Relaxed structures from a DFT study of the ligand transfer F* + Al(CH3)3 → CH3* + AlF(CH3)2, which hands CH3 to a top Al atom (originally bonded to 2 O and 2 F) on amorphous Al2O3 with 7.2 F per nm²

They can include metastable forms and reference structures, such as a clean host or a free molecule. Learned potentials proposed many of the starting structures, and made any amorphous part.

A slab (Al37C3F8H15O53), relaxed in r2SCAN+rVV10 with the first 52 atoms held:
116
Lattice="10.3634 0 0 -0.0736 10.699 0 0 0 27.5" pbc="T T F"
H 0.559 4.656 6
H 9.607 0.713 6.199
H 5.632 10.403 6.731
O 0.467 5.129 6.829
O 9.748 10.666 6.761
H 9.216 6.821 7.071
O 5.081 10.394 7.52
H 5.85 3.325 7.611
H 1.074 0.032 7.696
O 8.667 6.339 7.703
O 9.895 2.857 7.856
O 7.309 9.059 7.923
O 7.394 1.112 8.008
O 5.21 2.731 8.013
O 2.407 3.369 8.13
Al 9.449 4.684 8.081
Al 1.776 5.05 8.104
O 2.843 6.349 8.106
Al 8.641 10.293 8.097
O 1.708 0.529 8.281
Al 1.059 2.227 8.485
Al 5.694 1.061 8.626
O 7.882 4.029 8.639
O 9.609 8.793 8.656
Al 8.473 2.212 8.85
Al 5.698 9.097 8.78
Al 8.071 7.672 8.858
O 3.776 9.044 9.201
Al 3.864 3.176 9.336
O 0.419 4.942 9.326
O 9.387 0.712 9.424
Al 3.141 7.388 9.432
O 4.031 1.361 9.509
O 6.329 7.542 9.528
Al 2.936 10.63 9.5
O 5.972 10.427 9.972
Al 6.879 4.149 10.114
O 0.801 2.328 10.245
O 5.134 4.168 10.174
Al 10.305 8.272 10.16
O 1.593 7.613 10.329
O 9.011 7.104 10.36
O 7.605 2.534 10.503
O 2.728 4.054 10.619
Al 0.226 0.58 10.739
O 4.096 6.629 10.674
Al 0.954 4.024 10.781
O 1.936 10.629 10.955
O 7.274 5.504 11.122
Al 5.875 6.843 11.183
O 9.971 9.604 11.252
Al 4.009 4.947 11.604
Al 5.934 10.045 11.625
Al 8.881 5.91 11.682
O 10.016 4.517 11.886
Al 1.956 7.322 12.034
Al 8.154 1.866 12.064
O 6.391 8.424 12.223
O 9.827 1.247 12.278
O 2.355 5.721 12.405
O 7.008 0.554 12.476
O 5.283 5.868 12.571
O 4.487 10.563 12.604
O 0.291 7.502 12.679
Al 2.616 10.436 12.686
Al 10.051 9.191 12.924
O 2.829 8.541 12.978
O 7.929 3.146 13.211
O 3.749 3.999 13.306
O 2.462 1.435 13.444
O 8.647 5.905 13.498
O 0.966 10.194 13.507
Al 9.615 4.229 13.735
Al 5.747 0.545 13.76
Al 0.627 1.227 13.78
Al 7.053 8.514 13.976
O 8.815 8.572 13.975
Al 2.362 5.049 14.068
Al 3.57 2.549 14.319
O 0.121 2.82 14.329
Al 5.149 5.863 14.283
Al 10.048 6.925 14.34
O 5.375 2.104 14.387
O 0.619 5.387 14.389
Al 6.971 3.083 14.725
Al 2.827 8.017 14.682
O 3.491 6.376 14.793
O 6.476 7.055 14.773
O 6.421 10.011 14.777
O 6.169 4.646 15.08
Al 7.685 5.692 15.101
F 1.125 7.845 15.156
F 10.167 0.757 15.348
F 2.578 3.741 15.326
O 8.577 4.117 15.381
F 3.574 9.212 15.552
O 7.749 1.734 15.677
Al 9.45 2.448 15.803
F 8.992 6.7 15.824
F 3.361 1.502 15.862
Al 7.161 0.146 16.283
F 8.238 9.832 16.902
H 4.736 10.565 17.009
H 5.462 1.583 17.315
F 10.086 2.601 17.324
C 5.584 0.503 17.451
Al 3.378 1.397 17.637
H 4.314 3.793 17.755
H 2.377 9.714 17.846
H 1.181 0.228 18.008
C 2.143 10.691 18.274
C 3.626 3.184 18.351
H 2.665 3.708 18.362
H 5.747 0.263 18.501
H 4.004 3.179 19.377
H 2.178 10.594 19.362

A slab (Al37C3F8H15O53), relaxed in r2SCAN+rVV10 with the first 52 atoms held:
116
Lattice="10.3634 0 0 -0.0736 10.699 0 0 0 27.5" pbc="T T F"
H 0.559 4.656 6
H 9.607 0.713 6.199
H 5.632 10.403 6.731
O 0.467 5.129 6.829
O 9.748 10.666 6.761
H 9.216 6.821 7.071
O 5.081 10.394 7.52
H 5.85 3.325 7.611
H 1.074 0.032 7.696
O 8.667 6.339 7.703
O 9.895 2.857 7.856
O 7.309 9.059 7.923
O 7.394 1.112 8.008
O 5.21 2.731 8.013
O 2.407 3.369 8.13
Al 9.449 4.684 8.081
Al 1.776 5.05 8.104
O 2.843 6.349 8.106
Al 8.641 10.293 8.097
O 1.708 0.529 8.281
Al 1.059 2.227 8.485
Al 5.694 1.061 8.626
O 7.882 4.029 8.639
O 9.609 8.793 8.656
Al 8.473 2.212 8.85
Al 5.698 9.097 8.78
Al 8.071 7.672 8.858
O 3.776 9.044 9.201
Al 3.864 3.176 9.336
O 0.419 4.942 9.326
O 9.387 0.712 9.424
Al 3.141 7.388 9.432
O 4.031 1.361 9.509
O 6.329 7.542 9.528
Al 2.936 10.63 9.5
O 5.972 10.427 9.972
Al 6.879 4.149 10.114
O 0.801 2.328 10.245
O 5.134 4.168 10.174
Al 10.305 8.272 10.16
O 1.593 7.613 10.329
O 9.011 7.104 10.36
O 7.605 2.534 10.503
O 2.728 4.054 10.619
Al 0.226 0.58 10.739
O 4.096 6.629 10.674
Al 0.954 4.024 10.781
O 1.936 10.629 10.955
O 7.274 5.504 11.122
Al 5.875 6.843 11.183
O 9.971 9.604 11.252
Al 4.009 4.947 11.604
Al 5.934 10.044 11.624
Al 8.881 5.91 11.683
O 10.016 4.517 11.885
Al 1.955 7.321 12.034
Al 8.154 1.866 12.064
O 6.391 8.424 12.223
O 9.827 1.247 12.278
O 2.355 5.721 12.405
O 7.008 0.553 12.476
O 5.283 5.868 12.571
O 4.487 10.563 12.603
O 0.29 7.502 12.678
Al 2.616 10.436 12.686
Al 10.051 9.191 12.924
O 2.829 8.54 12.978
O 7.929 3.147 13.209
O 3.749 4 13.307
O 2.462 1.434 13.446
O 8.646 5.905 13.498
O 0.966 10.194 13.507
Al 9.615 4.229 13.735
Al 5.747 0.545 13.759
Al 0.627 1.227 13.782
Al 7.052 8.514 13.977
O 8.815 8.572 13.975
Al 2.361 5.049 14.068
Al 3.57 2.55 14.321
O 0.121 2.82 14.329
Al 5.148 5.862 14.283
Al 10.047 6.926 14.34
O 5.376 2.104 14.384
O 0.618 5.388 14.389
Al 6.971 3.083 14.724
Al 2.827 8.016 14.682
O 3.49 6.376 14.793
O 6.475 7.055 14.773
O 6.42 10.011 14.777
O 6.168 4.645 15.079
Al 7.685 5.692 15.102
F 1.125 7.845 15.156
F 2.576 3.741 15.326
F 10.17 0.758 15.351
O 8.576 4.117 15.381
F 3.574 9.213 15.55
O 7.75 1.732 15.673
Al 9.45 2.448 15.803
F 8.991 6.7 15.824
F 3.365 1.506 15.865
Al 7.159 0.146 16.283
F 8.234 9.831 16.903
H 4.736 10.566 17.015
H 5.465 1.586 17.312
F 10.081 2.603 17.325
C 5.585 0.506 17.452
Al 3.384 1.409 17.641
H 4.32 3.808 17.75
H 2.316 9.75 17.791
H 1.178 0.294 18.1
C 2.22 0.01 18.284
C 3.633 3.199 18.348
H 2.673 3.723 18.36
H 5.753 0.27 18.501
H 4.013 3.196 19.373
H 2.248 10.552 19.361

A slab (Al37C3F8H15O53), relaxed in r2SCAN+rVV10 with the first 52 atoms held:
116
Lattice="10.3634 0 0 -0.0736 10.699 0 0 0 27.5" pbc="T T F"
H 0.559 4.656 6
H 9.607 0.713 6.199
H 5.632 10.403 6.731
O 0.467 5.129 6.829
O 9.748 10.666 6.761
H 9.216 6.821 7.071
O 5.081 10.394 7.52
H 5.85 3.325 7.611
H 1.074 0.032 7.696
O 8.667 6.339 7.703
O 9.895 2.857 7.856
O 7.309 9.059 7.923
O 7.394 1.112 8.008
O 5.21 2.731 8.013
O 2.407 3.369 8.13
Al 9.449 4.684 8.081
Al 1.776 5.05 8.104
O 2.843 6.349 8.106
Al 8.641 10.293 8.097
O 1.708 0.529 8.281
Al 1.059 2.227 8.485
Al 5.694 1.061 8.626
O 7.882 4.029 8.639
O 9.609 8.793 8.656
Al 8.473 2.212 8.85
Al 5.698 9.097 8.78
Al 8.071 7.672 8.858
O 3.776 9.044 9.201
Al 3.864 3.176 9.336
O 0.419 4.942 9.326
O 9.387 0.712 9.424
Al 3.141 7.388 9.432
O 4.031 1.361 9.509
O 6.329 7.542 9.528
Al 2.936 10.63 9.5
O 5.972 10.427 9.972
Al 6.879 4.149 10.114
O 0.801 2.328 10.245
O 5.134 4.168 10.174
Al 10.305 8.272 10.16
O 1.593 7.613 10.329
O 9.011 7.104 10.36
O 7.605 2.534 10.503
O 2.728 4.054 10.619
Al 0.226 0.58 10.739
O 4.096 6.629 10.674
Al 0.954 4.024 10.781
O 1.936 10.629 10.955
O 7.274 5.504 11.122
Al 5.875 6.843 11.183
O 9.971 9.604 11.252
Al 4.009 4.947 11.604
Al 5.923 10.096 11.65
Al 8.89 5.878 11.685
O 10.042 4.485 11.914
Al 1.974 7.35 12.041
Al 8.092 1.847 12.067
O 9.81 1.297 12.225
O 6.351 8.442 12.216
O 2.354 5.759 12.42
O 6.993 0.544 12.539
O 5.282 5.877 12.578
O 4.455 10.563 12.583
O 0.316 7.509 12.72
Al 2.616 10.447 12.685
Al 10.048 9.194 12.942
O 2.786 8.571 13.055
O 2.383 1.532 13.201
O 8.026 3.182 13.186
O 3.692 3.979 13.171
O 8.695 5.894 13.504
Al 0.649 1.317 13.574
O 0.9 10.273 13.601
Al 9.6 4.105 13.783
Al 5.58 0.563 13.908
O 5.481 2.316 13.926
Al 7.042 8.571 13.939
O 8.78 8.639 13.945
Al 2.418 4.962 14.031
Al 3.672 2.468 14.059
Al 5.187 5.941 14.289
Al 10.135 6.793 14.323
O 0.662 5.204 14.388
O 10.315 2.55 14.558
Al 6.901 3.155 14.587
Al 2.838 7.94 14.733
O 3.498 6.293 14.796
O 6.508 7.108 14.759
O 6.474 10.06 14.812
F 4.046 0.827 14.971
O 6.185 4.711 15.053
Al 7.707 5.735 15.092
F 2.718 3.46 15.239
F 1.135 7.719 15.183
O 8.574 4.154 15.39
O 7.473 1.859 15.671
F 9.07 6.691 15.802
F 3.618 8.964 15.752
F 9.36 0.514 16.005
Al 9.179 2.477 15.976
Al 7.607 0.093 16.113
F 8.106 9.115 16.615
H 5.665 0.667 17.339
H 5.256 7.85 17.374
F 9.675 2.667 17.541
C 6.552 0.316 17.882
H 6.432 6.675 17.973
C 5.985 7.658 18.167
Al 7.349 9.043 18.236
H 7.033 1.186 18.335
H 5.988 10.508 18.73
H 5.43 7.554 19.103
H 9.36 10.136 19.373
C 8.682 9.313 19.616
H 9.298 8.421 19.764
H 8.231 9.545 20.586

A slab (Al36CF7H9O53), relaxed in r2SCAN+rVV10 with the first 52 atoms held:
106
Lattice="10.3634 0 0 -0.0736 10.699 0 0 0 27.5" pbc="T T F"
H 0.559 4.656 6
H 9.607 0.713 6.199
H 5.632 10.403 6.731
O 0.467 5.129 6.829
O 9.748 10.666 6.761
H 9.216 6.821 7.071
O 5.081 10.394 7.52
H 5.85 3.325 7.611
H 1.074 0.032 7.696
O 8.667 6.339 7.703
O 9.895 2.857 7.856
O 7.309 9.059 7.923
O 7.394 1.112 8.008
O 5.21 2.731 8.013
O 2.407 3.369 8.13
Al 9.449 4.684 8.081
Al 1.776 5.05 8.104
O 2.843 6.349 8.106
Al 8.641 10.293 8.097
O 1.708 0.529 8.281
Al 1.059 2.227 8.485
Al 5.694 1.061 8.626
O 7.882 4.029 8.639
O 9.609 8.793 8.656
Al 8.473 2.212 8.85
Al 5.698 9.097 8.78
Al 8.071 7.672 8.858
O 3.776 9.044 9.201
Al 3.864 3.176 9.336
O 0.419 4.942 9.326
O 9.387 0.712 9.424
Al 3.141 7.388 9.432
O 4.031 1.361 9.509
O 6.329 7.542 9.528
Al 2.936 10.63 9.5
O 5.972 10.427 9.972
Al 6.879 4.149 10.114
O 0.801 2.328 10.245
O 5.134 4.168 10.174
Al 10.305 8.272 10.16
O 1.593 7.613 10.329
O 9.011 7.104 10.36
O 7.605 2.534 10.503
O 2.728 4.054 10.619
Al 0.226 0.58 10.739
O 4.096 6.629 10.674
Al 0.954 4.024 10.781
O 1.936 10.629 10.955
O 7.274 5.504 11.122
Al 5.875 6.843 11.183
O 9.971 9.604 11.252
Al 4.009 4.947 11.604
Al 5.907 10.123 11.65
Al 8.89 5.891 11.676
O 10.036 4.496 11.903
Al 1.991 7.336 12.037
Al 8.093 1.859 12.082
O 9.794 1.278 12.244
O 6.342 8.454 12.198
O 2.369 5.738 12.418
O 6.952 0.587 12.54
O 5.287 5.87 12.579
O 4.433 10.579 12.576
O 0.322 7.495 12.697
Al 2.587 10.454 12.693
Al 10.046 9.174 12.931
O 2.828 8.538 13.043
O 8.031 3.186 13.235
O 3.715 3.944 13.182
O 2.303 1.515 13.277
O 8.698 5.897 13.496
O 0.946 10.198 13.551
Al 0.529 1.219 13.699
Al 9.63 4.154 13.746
Al 5.53 0.524 13.938
Al 7.031 8.546 13.897
O 8.777 8.573 13.929
Al 2.425 4.947 14.032
O 5.474 2.272 14.102
Al 3.625 2.435 14.095
Al 5.188 5.905 14.29
Al 10.138 6.827 14.315
O 0.674 5.25 14.382
O 0.006 2.661 14.545
Al 6.92 3.127 14.638
Al 2.864 7.922 14.719
O 3.506 6.262 14.799
O 6.49 7.11 14.753
O 6.537 10.059 14.768
F 9.471 0.309 14.946
F 3.989 0.733 14.955
O 6.229 4.707 15.062
Al 7.715 5.781 15.081
F 1.152 7.742 15.172
F 2.713 3.475 15.262
O 8.643 4.274 15.446
O 7.689 1.899 15.74
F 3.685 8.907 15.741
Al 7.915 0.114 15.794
F 9.059 6.771 15.794
Al 9.293 2.726 15.977
H 8.47 8.903 17.341
F 9.98 2.375 17.425
C 8.089 9.919 17.478
H 7.153 9.838 18.036
H 8.806 10.45 18.109
